Relaxed structures from a DFT study of these cases:
- (2,4-dimethylpentadienyl)(ethylcyclopentadienyl)ruthenium adsorbed on bare Cu(111)
- the reaction Ru(EtCp)(dmpd) → C14H19Ru* + H* (by C-H scission; Ru(EtCp)(dmpd) = (2,4-dimethylpentadienyl)(ethylcyclopentadienyl)ruthenium) on bare Cu(111)
- the reaction Ru(EtCp)(dmpd) → Ru(dmpd)* + EtCp* (Ru(EtCp)(dmpd) = (2,4-dimethylpentadienyl)(ethylcyclopentadienyl)ruthenium) on bare Cu(111)
- the reaction Ru(EtCp)(dmpd) → Ru(EtCp)* + dmpd* (Ru(EtCp)(dmpd) = (2,4-dimethylpentadienyl)(ethylcyclopentadienyl)ruthenium) on bare Cu(111)

They can include metastable forms and reference structures, such as a clean host or a free molecule. Learned potentials proposed many of the starting structures, and made any amorphous part.

A slab (C14Cu64H20Ru), relaxed in r2SCAN+rVV10 with the first 32 atoms held:
99
Lattice="10.07 0 0 -5.035 8.7209 0 0 0 27.5" pbc="T T F"
Cu 0 1.454 6
Cu 2.518 1.454 6
Cu 5.035 1.454 6
Cu 7.552 1.454 6
Cu -1.259 3.634 6
Cu 1.259 3.634 6
Cu 3.776 3.634 6
Cu 6.294 3.634 6
Cu -2.518 5.814 6
Cu 0 5.814 6
Cu 2.518 5.814 6
Cu 5.035 5.814 6
Cu -3.776 7.994 6
Cu -1.259 7.994 6
Cu 1.259 7.994 6
Cu 3.776 7.994 6
Cu 1.259 0.727 8.056
Cu 3.776 0.727 8.056
Cu 6.294 0.727 8.056
Cu 8.811 0.727 8.056
Cu 0 2.907 8.056
Cu 2.518 2.907 8.056
Cu 5.035 2.907 8.056
Cu 7.552 2.907 8.056
Cu -1.259 5.087 8.056
Cu 1.259 5.087 8.056
Cu 3.776 5.087 8.056
Cu 6.294 5.087 8.056
Cu -2.518 7.267 8.056
Cu 0 7.267 8.056
Cu 2.518 7.267 8.056
Cu 5.035 7.267 8.056
Cu 2.509 0.006 10.101
Cu 5.028 0.004 10.109
Cu 7.543 0.006 10.099
Cu 10.062 0.006 10.098
Cu 1.25 2.185 10.097
Cu 3.767 2.184 10.1
Cu 6.286 2.187 10.097
Cu 8.804 2.185 10.098
Cu -0.008 4.363 10.102
Cu 2.509 4.363 10.1
Cu 5.027 4.363 10.101
Cu 7.544 4.364 10.102
Cu -1.268 6.545 10.102
Cu 1.249 6.547 10.108
Cu 3.77 6.545 10.095
Cu 6.286 6.546 10.101
Cu -0.01 1.46 12.139
Cu 2.504 1.464 12.137
Cu 5.028 1.47 12.129
Cu 7.543 1.464 12.13
Cu -1.272 3.635 12.141
Cu 1.251 3.634 12.137
Cu 3.766 3.639 12.143
Cu 6.283 3.64 12.145
Cu -2.534 5.815 12.139
Cu -0.016 5.812 12.132
Cu 2.515 5.816 12.128
Cu 5.025 5.816 12.135
Cu -3.791 8.001 12.138
Cu -1.279 7.999 12.131
Cu 1.259 8.004 12.149
Cu 3.77 8 12.125
H -0.841 7.844 14.322
H -0.013 6.224 14.352
H 8.112 0.462 14.587
H 3.846 6.506 14.625
H 4.365 0.845 14.866
H 1.437 5.335 14.978
C 0.633 6.031 15.212
H 6.231 6.195 15.25
H -4.221 7.916 15.194
C -0.61 8.517 15.151
C 7.902 0.198 15.616
C 4.147 6.65 15.672
C 5.639 6.982 15.725
H 3.956 5.7 16.182
C 3.31 7.729 16.277
Ru 1.083 7.84 16.293
H 6.746 1.963 16.373
C 0.092 5.928 16.529
C -1.037 8.212 16.479
C 7.197 1.001 16.571
H -4.087 7.095 16.756
H 3.776 1.538 17.072
C -0.761 6.94 17.063
H 2.298 0.59 17.172
H 1.555 4.511 17.199
C 3.379 0.557 17.34
H -0.105 3.944 17.303
C 0.537 4.82 17.443
C 2.886 7.812 17.636
C 7.215 0.315 17.82
H -1.023 6.833 18.113
H 3.556 0.385 18.403
H 3.055 7.055 18.389
H 0.5 5.108 18.495
H 6.764 0.655 18.741

A slab (C14Cu64H20Ru), relaxed in r2SCAN+rVV10 with the first 32 atoms held:
99
Lattice="10.07 0 0 -5.035 8.7209 0 0 0 27.5" pbc="T T F"
Cu 0 1.454 6
Cu 2.518 1.454 6
Cu 5.035 1.454 6
Cu 7.552 1.454 6
Cu -1.259 3.634 6
Cu 1.259 3.634 6
Cu 3.776 3.634 6
Cu 6.294 3.634 6
Cu -2.518 5.814 6
Cu 0 5.814 6
Cu 2.518 5.814 6
Cu 5.035 5.814 6
Cu -3.776 7.994 6
Cu -1.259 7.994 6
Cu 1.259 7.994 6
Cu 3.776 7.994 6
Cu 1.259 0.727 8.056
Cu 3.776 0.727 8.056
Cu 6.294 0.727 8.056
Cu 8.811 0.727 8.056
Cu 0 2.907 8.056
Cu 2.518 2.907 8.056
Cu 5.035 2.907 8.056
Cu 7.552 2.907 8.056
Cu -1.259 5.087 8.056
Cu 1.259 5.087 8.056
Cu 3.776 5.087 8.056
Cu 6.294 5.087 8.056
Cu -2.518 7.267 8.056
Cu 0 7.267 8.056
Cu 2.518 7.267 8.056
Cu 5.035 7.267 8.056
Cu 2.511 0.005 10.11
Cu 5.025 0.004 10.105
Cu 7.546 0.009 10.094
Cu 10.062 0.007 10.1
Cu 1.25 2.187 10.1
Cu 3.77 2.186 10.098
Cu 6.289 2.184 10.096
Cu 8.803 2.184 10.096
Cu -0.007 4.364 10.097
Cu 2.51 4.366 10.101
Cu 5.027 4.365 10.098
Cu 7.546 4.368 10.105
Cu -3.779 6.547 10.113
Cu -1.27 6.548 10.114
Cu 1.252 6.549 10.094
Cu 3.767 6.549 10.096
Cu -0.012 1.464 12.14
Cu 2.506 1.474 12.131
Cu 5.03 1.467 12.133
Cu 7.544 1.463 12.142
Cu -1.263 3.631 12.13
Cu 1.25 3.641 12.146
Cu 3.764 3.639 12.137
Cu 6.282 3.633 12.132
Cu 0.006 5.814 12.118
Cu 2.507 5.822 12.137
Cu 5.013 5.819 12.122
Cu -3.797 8.012 12.137
Cu 1.259 8.006 12.127
Cu 3.762 8.008 12.134
Cu -2.527 5.808 12.162
Cu -1.263 8.012 12.154
H 4.739 5.936 14.376
H -0.145 6.762 14.73
H 3.669 0.456 14.942
H -2.024 4.849 14.928
C -1.205 6.93 14.866
H 5.864 3.812 14.985
C -2.207 5.914 14.959
C -1.843 8.21 15.005
C -3.471 6.542 15.195
C -3.242 7.953 15.219
C 5.276 5.868 15.344
H -4.004 8.707 15.363
C 5.357 4.406 15.752
H 4.358 3.983 15.877
H 4.659 6.438 16.045
H 5.907 4.29 16.689
Ru -2.063 7.112 16.869
H 0.279 4.627 17.175
H 0.703 6.945 17.471
H -1.187 3.848 17.793
C -0.409 4.578 18.021
C -0.227 7.118 18.008
H 1.703 0.531 18.213
C -0.976 5.942 18.313
H 4.899 7.76 18.267
C -2.6 8.48 18.441
H 5.099 6.021 18.553
C -2.336 6.025 18.745
C -3.155 7.194 18.73
H -0.176 7.951 18.695
H 0.161 4.215 18.882
H -2.859 5.078 18.857
C 5.428 7.014 18.863
H 3.294 0.136 18.978
H 5.125 7.161 19.905

A slab (C14Cu64H20Ru), relaxed in r2SCAN+rVV10 with the first 32 atoms held:
99
Lattice="10.07 0 0 -5.035 8.7209 0 0 0 27.5" pbc="T T F"
Cu 0 1.454 6
Cu 2.518 1.454 6
Cu 5.035 1.454 6
Cu 7.552 1.454 6
Cu -1.259 3.634 6
Cu 1.259 3.634 6
Cu 3.776 3.634 6
Cu 6.294 3.634 6
Cu -2.518 5.814 6
Cu 0 5.814 6
Cu 2.518 5.814 6
Cu 5.035 5.814 6
Cu -3.776 7.994 6
Cu -1.259 7.994 6
Cu 1.259 7.994 6
Cu 3.776 7.994 6
Cu 1.259 0.727 8.056
Cu 3.776 0.727 8.056
Cu 6.294 0.727 8.056
Cu 8.811 0.727 8.056
Cu 0 2.907 8.056
Cu 2.518 2.907 8.056
Cu 5.035 2.907 8.056
Cu 7.552 2.907 8.056
Cu -1.259 5.087 8.056
Cu 1.259 5.087 8.056
Cu 3.776 5.087 8.056
Cu 6.294 5.087 8.056
Cu -2.518 7.267 8.056
Cu 0 7.267 8.056
Cu 2.518 7.267 8.056
Cu 5.035 7.267 8.056
Cu 2.511 0.005 10.097
Cu 5.025 0.006 10.095
Cu 7.546 0.002 10.108
Cu 10.059 0.001 10.109
Cu 1.253 2.186 10.095
Cu 3.77 2.182 10.095
Cu 6.283 2.184 10.096
Cu 8.8 2.187 10.096
Cu -0.009 4.365 10.1
Cu 2.511 4.364 10.097
Cu 5.027 4.366 10.105
Cu 7.544 4.365 10.1
Cu -1.267 6.546 10.099
Cu 1.249 6.547 10.098
Cu 3.772 6.549 10.119
Cu 6.284 6.541 10.107
Cu -0.01 1.471 12.115
Cu 2.51 1.46 12.132
Cu 5.024 1.458 12.141
Cu 7.538 1.468 12.133
Cu -1.268 3.641 12.143
Cu 1.248 3.641 12.138
Cu 3.763 3.629 12.128
Cu 6.289 3.632 12.136
Cu -2.517 5.815 12.137
Cu -0.011 5.82 12.142
Cu 2.495 5.813 12.12
Cu -3.774 7.999 12.123
Cu -1.266 8 12.139
Cu 1.236 8.003 12.128
Cu 5.034 5.806 12.157
Cu 3.761 8.014 12.169
H 1.345 1.174 14.465
H 2.723 6.115 14.671
C 3.668 6.618 14.835
H 8.103 0.053 14.915
H 5.147 4.919 14.931
H -0.848 2.191 15.023
C 4.945 5.978 14.998
C 3.854 8.032 14.953
C 5.236 8.287 15.229
C 5.899 7.022 15.255
C 0.85 0.899 15.414
H -3.113 6.877 15.422
C -0.106 2.014 15.807
H 0.436 2.95 15.954
H 1.66 0.803 16.143
H -0.639 1.769 16.729
Ru 4.402 6.96 16.863
H 0.996 7.403 17.081
H 2.128 5.343 17.377
H 6.677 0.211 17.701
C 2.943 5.787 17.943
C 1.486 7.877 17.934
H -3.381 6.081 18.276
C 2.775 7.17 18.257
H -2.893 8.396 18.373
C 5.627 6.218 18.469
H 0.885 0.898 18.632
H 3.404 5.101 18.64
C 3.868 7.957 18.734
C 5.24 7.564 18.759
H 0.797 7.812 18.782
H 8.71 0.299 18.851
C -3.792 8.637 18.943
H 5.179 5.38 18.984
H -3.499 8.699 19.996

A slab (C14Cu64H20Ru), relaxed in r2SCAN+rVV10 with the first 32 atoms held:
99
Lattice="10.07 0 0 -5.035 8.7209 0 0 0 27.5" pbc="T T F"
Cu 0 1.454 6
Cu 2.518 1.454 6
Cu 5.035 1.454 6
Cu 7.552 1.454 6
Cu -1.259 3.634 6
Cu 1.259 3.634 6
Cu 3.776 3.634 6
Cu 6.294 3.634 6
Cu -2.518 5.814 6
Cu 0 5.814 6
Cu 2.518 5.814 6
Cu 5.035 5.814 6
Cu -3.776 7.994 6
Cu -1.259 7.994 6
Cu 1.259 7.994 6
Cu 3.776 7.994 6
Cu 1.259 0.727 8.056
Cu 3.776 0.727 8.056
Cu 6.294 0.727 8.056
Cu 8.811 0.727 8.056
Cu 0 2.907 8.056
Cu 2.518 2.907 8.056
Cu 5.035 2.907 8.056
Cu 7.552 2.907 8.056
Cu -1.259 5.087 8.056
Cu 1.259 5.087 8.056
Cu 3.776 5.087 8.056
Cu 6.294 5.087 8.056
Cu -2.518 7.267 8.056
Cu 0 7.267 8.056
Cu 2.518 7.267 8.056
Cu 5.035 7.267 8.056
Cu 2.509 0.006 10.099
Cu 5.025 0.004 10.102
Cu 7.544 0.006 10.11
Cu 10.062 0.003 10.102
Cu 1.252 2.185 10.097
Cu 3.765 2.186 10.098
Cu 6.286 2.184 10.102
Cu 8.802 2.184 10.101
Cu -0.007 4.364 10.098
Cu 2.51 4.364 10.099
Cu 5.025 4.365 10.099
Cu 7.543 4.366 10.099
Cu -1.268 6.545 10.101
Cu 1.251 6.544 10.101
Cu 3.768 6.544 10.102
Cu 6.284 6.545 10.102
Cu -0.005 1.463 12.127
Cu 2.507 1.459 12.141
Cu 5.017 1.467 12.128
Cu 7.542 1.471 12.147
Cu -1.268 3.643 12.127
Cu 1.251 3.639 12.133
Cu 3.765 3.64 12.144
Cu 6.279 3.643 12.132
Cu -2.529 5.819 12.142
Cu -0.014 5.816 12.137
Cu 2.507 5.813 12.138
Cu 5.027 5.815 12.141
Cu -3.782 7.999 12.138
Cu -1.277 7.998 12.137
Cu 1.242 7.991 12.13
Cu 3.77 7.991 12.134
H 3.34 8.176 14.349
H 1.522 8.264 14.315
H -0.041 2.929 14.619
H 7.327 3.592 14.614
H 5.15 0.548 14.863
H 9.867 0.256 14.994
C 6.088 0.074 15.149
H 1.429 4.834 15.24
H -0.253 5.364 15.2
C 3.825 8.626 15.217
C 7.461 3.275 15.64
C -0.004 3.255 15.667
C 0.455 4.714 15.722
H 0.729 2.612 16.164
Ru 7.516 1.187 16.306
C -1.349 3.065 16.287
H 5.363 3.148 16.42
C 3.638 8.089 16.526
C 1.096 8.256 16.47
C 6.424 3.059 16.606
H 0.538 5.063 16.754
H 4.249 0.365 17.069
H -0.712 7.331 17.142
C 2.333 7.85 17.054
H -4.474 8.633 17.21
H 5.251 6.911 17.292
C -0.14 8.245 17.326
C 4.817 7.905 17.443
C 8.454 2.731 17.647
C 7.043 2.725 17.847
H 2.291 7.556 18.099
H -0.867 2.499 18.391
H 0.094 8.295 18.391
H 4.545 8.005 18.495
H 6.533 2.502 18.773

A slab (C14Cu64H20Ru), relaxed in r2SCAN+rVV10 with the first 32 atoms held:
99
Lattice="10.07 0 0 -5.035 8.7209 0 0 0 27.5" pbc="T T F"
Cu 0 1.454 6
Cu 2.518 1.454 6
Cu 5.035 1.454 6
Cu 7.552 1.454 6
Cu -1.259 3.634 6
Cu 1.259 3.634 6
Cu 3.776 3.634 6
Cu 6.294 3.634 6
Cu -2.518 5.814 6
Cu 0 5.814 6
Cu 2.518 5.814 6
Cu 5.035 5.814 6
Cu -3.776 7.994 6
Cu -1.259 7.994 6
Cu 1.259 7.994 6
Cu 3.776 7.994 6
Cu 1.259 0.727 8.056
Cu 3.776 0.727 8.056
Cu 6.294 0.727 8.056
Cu 8.811 0.727 8.056
Cu 0 2.907 8.056
Cu 2.518 2.907 8.056
Cu 5.035 2.907 8.056
Cu 7.552 2.907 8.056
Cu -1.259 5.087 8.056
Cu 1.259 5.087 8.056
Cu 3.776 5.087 8.056
Cu 6.294 5.087 8.056
Cu -2.518 7.267 8.056
Cu 0 7.267 8.056
Cu 2.518 7.267 8.056
Cu 5.035 7.267 8.056
Cu 2.509 0.005 10.1
Cu 5.027 0.008 10.104
Cu 7.546 0.008 10.104
Cu 10.063 0.005 10.1
Cu 1.251 2.187 10.095
Cu 3.77 2.183 10.105
Cu 6.286 2.186 10.124
Cu 8.802 2.183 10.104
Cu -0.006 4.368 10.093
Cu 2.507 4.368 10.092
Cu 5.03 4.366 10.103
Cu 7.542 4.366 10.103
Cu -1.266 6.545 10.096
Cu 1.251 6.546 10.093
Cu 3.768 6.545 10.096
Cu 6.286 6.549 10.098
Cu -0.001 1.459 12.135
Cu 2.499 1.459 12.134
Cu -1.259 3.648 12.117
Cu 1.249 3.642 12.131
Cu 3.758 3.649 12.116
Cu -2.526 5.829 12.134
Cu -0.008 5.823 12.134
Cu 2.506 5.824 12.134
Cu 5.026 5.83 12.134
Cu -3.785 8.001 12.144
Cu -1.275 7.996 12.132
Cu 1.25 7.991 12.125
Cu 3.774 7.994 12.134
Cu 5.015 1.456 12.155
Cu 7.554 1.454 12.154
Cu 6.285 3.658 12.157
H 5.4 1.039 14.313
H 7.202 1.003 14.33
H -0.747 4.127 14.631
H 3.344 4.195 14.586
C 4.897 1.622 15.088
C 7.706 1.576 15.111
C 6.332 3.66 15.141
C 5.044 3.039 15.197
C 7.598 2.996 15.219
H 3.913 1.228 15.331
H 6.348 4.732 15.32
H 8.676 1.158 15.369
C 3.858 3.903 15.515
C -1.265 3.826 15.554
H 4.139 4.819 16.038
H -0.553 3.244 16.142
H 3.133 3.351 16.116
H -1.527 4.733 16.101
Ru 6.291 2.08 16.669
H 6.165 5.333 17.661
H 0.773 8.229 17.935
C 6.02 0.537 18.177
H 8.253 0.6 18.247
H 3.987 1.48 18.331
C 7.311 1.114 18.367
C 5.061 1.583 18.395
H 4.136 4.146 18.603
C 7.151 2.487 18.705
C 5.754 2.79 18.726
C 5.943 5.319 18.73
H 7.953 3.185 18.89
H 5.41 6.236 18.984
C 5.114 4.092 19.089
H 6.892 5.329 19.269
H 4.916 4.094 20.168

A slab (C14Cu64H20Ru), relaxed in r2SCAN+rVV10 with the first 32 atoms held:
99
Lattice="10.07 0 0 -5.035 8.7209 0 0 0 27.5" pbc="T T F"
Cu 0 1.454 6
Cu 2.518 1.454 6
Cu 5.035 1.454 6
Cu 7.552 1.454 6
Cu -1.259 3.634 6
Cu 1.259 3.634 6
Cu 3.776 3.634 6
Cu 6.294 3.634 6
Cu -2.518 5.814 6
Cu 0 5.814 6
Cu 2.518 5.814 6
Cu 5.035 5.814 6
Cu -3.776 7.994 6
Cu -1.259 7.994 6
Cu 1.259 7.994 6
Cu 3.776 7.994 6
Cu 1.259 0.727 8.056
Cu 3.776 0.727 8.056
Cu 6.294 0.727 8.056
Cu 8.811 0.727 8.056
Cu 0 2.907 8.056
Cu 2.518 2.907 8.056
Cu 5.035 2.907 8.056
Cu 7.552 2.907 8.056
Cu -1.259 5.087 8.056
Cu 1.259 5.087 8.056
Cu 3.776 5.087 8.056
Cu 6.294 5.087 8.056
Cu -2.518 7.267 8.056
Cu 0 7.267 8.056
Cu 2.518 7.267 8.056
Cu 5.035 7.267 8.056
Cu 2.507 0.005 10.096
Cu 5.028 0.006 10.097
Cu 7.547 0.003 10.095
Cu 10.061 0.003 10.096
Cu 1.25 2.183 10.098
Cu 3.768 2.183 10.099
Cu 6.285 2.183 10.098
Cu 8.804 2.187 10.106
Cu -0.013 4.368 10.122
Cu 2.51 4.365 10.099
Cu 5.025 4.367 10.095
Cu 7.547 4.363 10.107
Cu -1.264 6.545 10.105
Cu 1.249 6.545 10.105
Cu 3.77 6.547 10.096
Cu 6.284 6.547 10.097
Cu -0.007 1.449 12.132
Cu 2.508 1.457 12.139
Cu 5.025 1.459 12.143
Cu 7.537 1.452 12.132
Cu 1.258 3.63 12.128
Cu 3.77 3.636 12.133
Cu 6.27 3.634 12.127
Cu -2.538 5.827 12.12
Cu 2.518 5.821 12.127
Cu 5.026 5.819 12.139
Cu -3.787 8.001 12.142
Cu -1.271 8.017 12.126
Cu 1.253 8.008 12.133
Cu 3.768 8 12.139
Cu -1.276 3.627 12.161
Cu -0.004 5.836 12.158
H 2.796 5.411 14.551
H -2.252 5.8 14.619
H 8.072 3.097 14.808
C -1.334 5.256 14.803
H 3.036 2.962 14.851
C -1.204 3.823 14.903
C -0.034 5.83 15.008
H 0.203 6.885 14.988
C 0.171 3.545 15.182
C 0.902 4.769 15.242
H 0.584 2.559 15.33
C 2.374 4.935 15.454
C 3.117 3.634 15.712
H 4.178 3.82 15.881
H 2.549 5.649 16.264
H 2.717 3.109 16.583
Ru -0.736 4.758 16.823
H -3.042 7.31 16.785
H 6.546 5.017 17.183
H -1.583 8.084 17.426
C -2.399 7.399 17.663
C -2.649 4.866 17.811
C -1.897 6.046 18.09
H 0.38 2.687 18.415
C -0.353 3.484 18.523
H -3 7.846 18.461
H 2.247 4.147 18.57
H 7.29 4.089 18.551
C -0.58 5.962 18.636
H 2.055 5.905 18.696
H -0.04 6.902 18.727
C 0.204 4.778 18.773
H -1.263 3.157 19.006
C 1.674 4.944 19.045
H 1.861 4.879 20.121

A slab (C14Cu64H20Ru), relaxed in r2SCAN+rVV10 with the first 32 atoms held:
99
Lattice="10.07 0 0 -5.035 8.7209 0 0 0 27.5" pbc="T T F"
Cu 0 1.454 6
Cu 2.518 1.454 6
Cu 5.035 1.454 6
Cu 7.552 1.454 6
Cu -1.259 3.634 6
Cu 1.259 3.634 6
Cu 3.776 3.634 6
Cu 6.294 3.634 6
Cu -2.518 5.814 6
Cu 0 5.814 6
Cu 2.518 5.814 6
Cu 5.035 5.814 6
Cu -3.776 7.994 6
Cu -1.259 7.994 6
Cu 1.259 7.994 6
Cu 3.776 7.994 6
Cu 1.259 0.727 8.056
Cu 3.776 0.727 8.056
Cu 6.294 0.727 8.056
Cu 8.811 0.727 8.056
Cu 0 2.907 8.056
Cu 2.518 2.907 8.056
Cu 5.035 2.907 8.056
Cu 7.552 2.907 8.056
Cu -1.259 5.087 8.056
Cu 1.259 5.087 8.056
Cu 3.776 5.087 8.056
Cu 6.294 5.087 8.056
Cu -2.518 7.267 8.056
Cu 0 7.267 8.056
Cu 2.518 7.267 8.056
Cu 5.035 7.267 8.056
Cu -0.002 0.017 10.074
Cu 7.529 0.016 10.069
Cu 1.255 2.209 10.108
Cu 3.773 2.187 10.106
Cu 6.297 2.182 10.109
Cu 8.797 2.186 10.105
Cu -2.527 4.377 10.093
Cu 0 4.37 10.105
Cu 2.515 4.367 10.112
Cu 5.032 4.363 10.107
Cu 3.757 6.49 10.06
Cu -3.789 6.564 10.11
Cu -1.264 6.553 10.094
Cu -2.536 8.718 10.103
Cu -0.002 8.718 10.11
Cu 1.283 6.542 10.156
Cu 3.73 7.887 11.958
Cu 2.518 1.44 12.106
Cu 0.008 1.499 12.129
Cu 5.036 1.454 12.142
Cu 3.798 3.628 12.141
Cu 6.297 3.642 12.123
Cu -1.285 3.657 12.119
Cu 1.246 3.685 12.149
Cu -2.535 5.84 12.137
Cu 5.047 5.828 12.139
Cu -0.045 5.853 12.122
Cu -1.278 8.008 12.133
Cu 7.552 1.448 12.194
Cu -3.848 8.028 12.229
Cu 1.277 8.012 12.198
Cu 2.527 5.765 12.382
Ru 8.979 0.262 14.03
H 1.483 3.683 14.043
C 2.347 4.389 14.041
H 3.236 3.77 14.234
H 5.032 4.982 14.455
H 2.057 1.417 14.62
H 0.724 6.829 14.6
H -0.358 2.928 14.931
H -0.034 5.28 14.898
C 2.107 5.29 15.186
C -0.643 1.95 15.292
C 0.76 5.947 15.255
H 7.187 2.091 15.373
C 1.747 0.921 15.55
C 8.085 1.515 15.536
C 5.214 4.72 15.493
H -2.9 8.621 15.487
C 0.256 0.874 15.606
H 6.201 4.336 15.726
C 8.148 0.17 16.015
C 4.486 8.497 16.062
C 2.965 5.463 16.226
H 0.516 6.266 16.27
H 4.861 7.521 16.332
H 2.265 8.267 16.253
C 4.297 4.923 16.452
H 3.442 1.704 16.648
C 2.354 1.662 16.742
H 1.987 2.69 16.787
H 2.573 6.031 17.069
H 2.105 1.168 17.684
C 4.622 4.64 17.895
H 5.643 4.281 18.013
H 3.937 3.893 18.306
H 4.5 5.544 18.5

A slab (C14Cu64H20Ru), relaxed in r2SCAN+rVV10 with the first 32 atoms held:
99
Lattice="10.07 0 0 -5.035 8.7209 0 0 0 27.5" pbc="T T F"
Cu 0 1.454 6
Cu 2.518 1.454 6
Cu 5.035 1.454 6
Cu 7.552 1.454 6
Cu -1.259 3.634 6
Cu 1.259 3.634 6
Cu 3.776 3.634 6
Cu 6.294 3.634 6
Cu -2.518 5.814 6
Cu 0 5.814 6
Cu 2.518 5.814 6
Cu 5.035 5.814 6
Cu -3.776 7.994 6
Cu -1.259 7.994 6
Cu 1.259 7.994 6
Cu 3.776 7.994 6
Cu 1.259 0.727 8.056
Cu 3.776 0.727 8.056
Cu 6.294 0.727 8.056
Cu 8.811 0.727 8.056
Cu 0 2.907 8.056
Cu 2.518 2.907 8.056
Cu 5.035 2.907 8.056
Cu 7.552 2.907 8.056
Cu -1.259 5.087 8.056
Cu 1.259 5.087 8.056
Cu 3.776 5.087 8.056
Cu 6.294 5.087 8.056
Cu -2.518 7.267 8.056
Cu 0 7.267 8.056
Cu 2.518 7.267 8.056
Cu 5.035 7.267 8.056
Cu 0.009 0.036 10.087
Cu 7.535 0.013 10.076
Cu -1.255 2.194 10.149
Cu 1.24 2.195 10.14
Cu 3.774 2.182 10.086
Cu 6.291 2.187 10.094
Cu -0.006 4.346 10.138
Cu -2.516 4.36 10.11
Cu 2.498 4.36 10.108
Cu 5.028 4.382 10.091
Cu -1.264 6.535 10.096
Cu 1.251 6.541 10.117
Cu 3.766 6.531 10.065
Cu 6.267 6.543 10.096
Cu -2.524 8.718 10.089
Cu 0.006 8.712 10.113
Cu 3.789 8.019 12.001
Cu 2.55 1.427 12.089
Cu 5.038 1.442 12.136
Cu 7.511 1.429 12.135
Cu 3.803 3.627 12.103
Cu 6.25 3.645 12.108
Cu -2.569 5.848 12.107
Cu -0.019 5.834 12.127
Cu -3.784 7.987 12.141
Cu -1.257 7.988 12.127
Cu -0.01 1.424 12.243
Cu 1.311 3.645 12.193
Cu -1.332 3.664 12.205
Cu 2.525 5.818 12.157
Cu 4.995 5.841 12.227
Cu 1.291 7.98 12.244
Ru 3.303 7.168 14.194
C -1.23 3.106 14.321
C 0.935 3.899 14.329
C -0.444 4.288 14.269
C -0.33 1.99 14.414
H -0.813 5.297 14.42
C 1 2.487 14.471
H 7.777 3.065 14.522
H 1.759 4.578 14.485
H 2.183 0.703 14.602
H 3.116 2.189 14.575
H 9.446 0.978 14.661
H 4.558 4.725 14.885
C 2.197 1.737 14.969
H 0.611 7.377 15.013
H 6.472 6.156 15.071
H 6.28 0.97 15.295
C 3.897 5.462 15.336
C 1.558 7.007 15.401
H 3.057 5.019 15.861
H 1.472 6.027 15.858
C 4.538 6.625 15.862
C 6.038 6.712 15.906
H -3.675 7.741 15.855
C 2.402 8.014 15.968
C 6.905 0.688 16.149
H 7.698 1.426 16.265
C 3.775 7.764 16.256
C 2.252 1.741 16.5
H 4.352 8.631 16.57
H 6.408 6.265 16.836
H 3.12 1.181 16.856
H 1.354 1.289 16.927
H 2.323 2.762 16.882
H 6.273 0.723 17.043

A slab (C14Cu64H20Ru), relaxed in r2SCAN+rVV10 with the first 32 atoms held:
99
Lattice="10.07 0 0 -5.035 8.7209 0 0 0 27.5" pbc="T T F"
Cu 0 1.454 6
Cu 2.518 1.454 6
Cu 5.035 1.454 6
Cu 7.552 1.454 6
Cu -1.259 3.634 6
Cu 1.259 3.634 6
Cu 3.776 3.634 6
Cu 6.294 3.634 6
Cu -2.518 5.814 6
Cu 0 5.814 6
Cu 2.518 5.814 6
Cu 5.035 5.814 6
Cu -3.776 7.994 6
Cu -1.259 7.994 6
Cu 1.259 7.994 6
Cu 3.776 7.994 6
Cu 1.259 0.727 8.056
Cu 3.776 0.727 8.056
Cu 6.294 0.727 8.056
Cu 8.811 0.727 8.056
Cu 0 2.907 8.056
Cu 2.518 2.907 8.056
Cu 5.035 2.907 8.056
Cu 7.552 2.907 8.056
Cu -1.259 5.087 8.056
Cu 1.259 5.087 8.056
Cu 3.776 5.087 8.056
Cu 6.294 5.087 8.056
Cu -2.518 7.267 8.056
Cu 0 7.267 8.056
Cu 2.518 7.267 8.056
Cu 5.035 7.267 8.056
Cu 2.523 0.007 10.086
Cu 7.53 0.003 10.138
Cu 10.062 0.008 10.08
Cu 1.248 2.188 10.08
Cu 3.768 2.188 10.077
Cu 6.305 2.187 10.119
Cu -0.019 4.365 10.105
Cu 2.503 4.371 10.081
Cu 5.041 4.356 10.1
Cu 7.549 4.358 10.063
Cu -3.772 6.532 10.099
Cu -1.269 6.536 10.111
Cu 3.769 6.544 10.085
Cu 1.26 6.586 10.148
Cu 0.018 8.712 10.128
Cu 8.773 2.175 10.151
Cu 0.009 1.465 12.104
Cu 2.503 1.462 12.112
Cu 4.983 1.493 12.065
Cu 1.248 3.636 12.112
Cu 3.759 3.648 12.115
Cu 0.022 5.841 12.117
Cu 2.528 5.808 12.117
Cu 5.021 5.816 12.117
Cu -3.759 7.993 12.094
Cu -1.265 7.997 12.125
Cu 3.812 7.973 12.085
Cu -1.268 3.643 12.18
Cu 6.292 3.654 12.163
Cu -2.528 5.8 12.163
Cu 7.533 1.402 12.289
Cu 1.274 7.998 12.493
H 7.542 4.344 13.133
C 6.847 0.558 14.056
H 4.255 7.831 14.143
H 4.798 1.522 14.258
H -0.074 1.562 14.537
H 0.531 5.173 14.622
H -1.116 5.999 14.629
C 5.702 1.155 14.74
H 2.319 5.426 14.715
H -1.958 7.598 14.674
H 1.113 0.365 15.058
C 1.343 5.69 15.119
C -1.176 6.971 15.1
C 4.098 8.366 15.096
C 7.746 0.189 15.159
C 0.108 0.748 15.249
Ru 0.832 7.807 15.465
H 4.242 7.614 15.877
C 5.913 1.214 16.136
H 0.079 1.18 16.254
C 7.17 0.609 16.394
C 1.317 5.965 16.512
C -0.952 7.137 16.492
H 2.842 0.153 16.688
H 3.439 5.746 16.733
H 5.227 1.616 16.868
C 0.188 6.572 17.14
C -1.846 8.04 17.298
H 7.627 0.483 17.367
C 2.543 5.736 17.352
H -2.733 7.486 17.623
H 2.484 4.745 17.815
H 2.649 6.475 18.149
H 0.322 6.846 18.184
H -1.346 8.436 18.184
